Relaxed surfaces of YRhWO6 (Pna21)

Miller indices refer to the conventional cell with roughly a = 11.0 Å, b = 5.2 Å, c = 7.4 Å. A slab's termination, or an adsorbate's site, needn't be the most stable one. Unless it was free, the lattice is the bulk crystal's, which may come from another functional.

A (310) slab (72 O, 12 Rh, 12 W and 12 Y atoms), relaxed in r2SCAN with the first 34 atoms held:
108
Lattice="7.3805 0 0 0 19.0508 0 0 0 24.296" pbc="T T F"
O 6.495 1.322 6.446
O 0.695 9.444 6.513
O 0.26 4.151 6.896
O 3.532 4.214 6.998
O 5.452 16.079 7.002
O 3.223 17.587 7.055
O 0.259 17.78 7.233
Y 5.646 3.239 7.349
O 2.029 6.413 7.348
O 3.855 14.003 7.372
O 7.15 13.848 7.546
O 1.681 1.032 7.605
Rh 7.336 15.819 7.562
O 5.536 5.477 7.731
Rh 0.066 5.964 7.677
W 3.777 15.946 7.654
W 7.248 0.361 7.772
O 5.661 10.11 7.826
Y 5.54 12.433 7.843
W 3.647 5.886 7.942
O 1.891 15.448 7.854
Rh 3.559 0.293 7.993
W 0.164 9.475 8.144
Y 1.772 3.211 8.216
Y 1.813 13.281 8.31
Rh 3.77 9.58 8.439
O 5.476 18.85 8.351
O 4.177 7.592 8.51
O 0.388 11.444 8.468
O 6.952 7.776 8.579
O 3.419 11.573 8.586
O 3.976 2.165 8.814
O 7.018 2.279 8.799
O 1.873 9.155 8.958
O 0.479 5.201 9.399
O 4.15 16.237 9.378
O 3.197 5.057 9.457
O 6.863 16.162 9.465
O 0.249 18.996 9.78
O 3.36 18.979 9.909
O 5.514 12.181 10.032
O 3.213 13.567 10.228
O 1.902 2.262 10.367
O 7.096 9.72 10.366
O 4.034 9.851 10.353
Rh 0.02 11.687 10.431
O 0.518 13.653 10.356
Y 5.481 17.953 10.387
Y 5.534 8.078 10.539
W 3.719 11.855 10.61
Rh 7.346 1.72 10.658
W 3.717 1.844 10.75
O 5.46 1.12 10.943
O 5.634 5.791 10.861
O 1.944 11.296 10.934
O 1.77 15.966 10.852
W 0.026 15.242 11.045
Rh 3.656 15.367 11.138
W 0.029 5.232 11.185
Y 1.844 9.009 11.255
O 4.209 3.434 11.439
Rh 3.71 5.399 11.364
O 0.344 7.236 11.442
O 3.406 7.366 11.429
O 5.592 14.824 11.429
Y 1.791 18.184 11.409
O 6.904 3.519 11.567
O 1.824 4.906 11.763
O 7.05 17.158 11.887
O 3.939 17.141 12.015
O 3.173 0.924 12.33
O 6.888 12.029 12.337
O 0.46 0.849 12.417
O 4.169 11.886 12.396
O 5.564 7.932 12.837
O 3.328 14.808 12.996
O 0.286 14.923 12.982
O 7.109 5.515 13.209
O 3.261 9.311 13.215
O 4.078 5.643 13.327
O 0.486 9.495 13.285
Rh 0.08 7.507 13.356
O 1.785 17.287 13.445
Y 5.503 3.806 13.486
Y 5.461 13.876 13.58
W 3.855 7.612 13.651
Rh 7.249 16.794 13.803
O 5.581 1.639 13.939
W 7.336 11.201 13.853
Y 1.85 4.654 13.952
O 1.97 6.976 13.969
W 3.558 16.726 14.023
W 0.087 1.141 14.141
Rh 3.755 11.123 14.118
O 1.845 11.609 14.066
Rh 3.645 1.268 14.232
O 3.46 3.239 14.249
O 5.371 16.055 14.191
O 0.165 3.084 14.423
O 5.718 10.673 14.447
Y 1.955 13.848 14.446
O 3.95 18.358 14.562
O 6.913 18.551 14.741
O 1.762 1.008 14.792
O 7.221 12.873 14.797
O 3.949 12.936 14.899
O 4.385 7.644 15.282
O 2.805 15.765 15.349
